Relaxed surfaces of N5Hf8In4 (P-3m1)

Miller indices refer to the conventional cell with roughly a = 3.2 Å, c = 30.4 Å. A slab's termination, or an adsorbate's site, needn't be the most stable one. Unless it was free, the lattice is the bulk crystal's, which may come from another functional.

A (0001) slab (8 Hf, 4 In and 5 N atoms), relaxed in r2SCAN:
17
Lattice="3.2273 0 0 -1.6136 2.7949 0 0 0 42.4027" pbc="T T F"
In 0 0 7.428
Hf 1.614 0.932 9.939
N 0 1.863 11.201
Hf 0 0 12.448
In 1.614 0.932 14.895
Hf 0 0 17.346
N 0 1.863 18.628
Hf 1.614 0.932 19.854
N 0 0 21.201
Hf 0 1.863 22.549
N 1.614 0.932 23.775
Hf 0 0 25.056
In 0 1.863 27.508
Hf 0 0 29.955
N 1.614 0.932 31.202
Hf 0 1.863 32.464
In 0 0 34.975
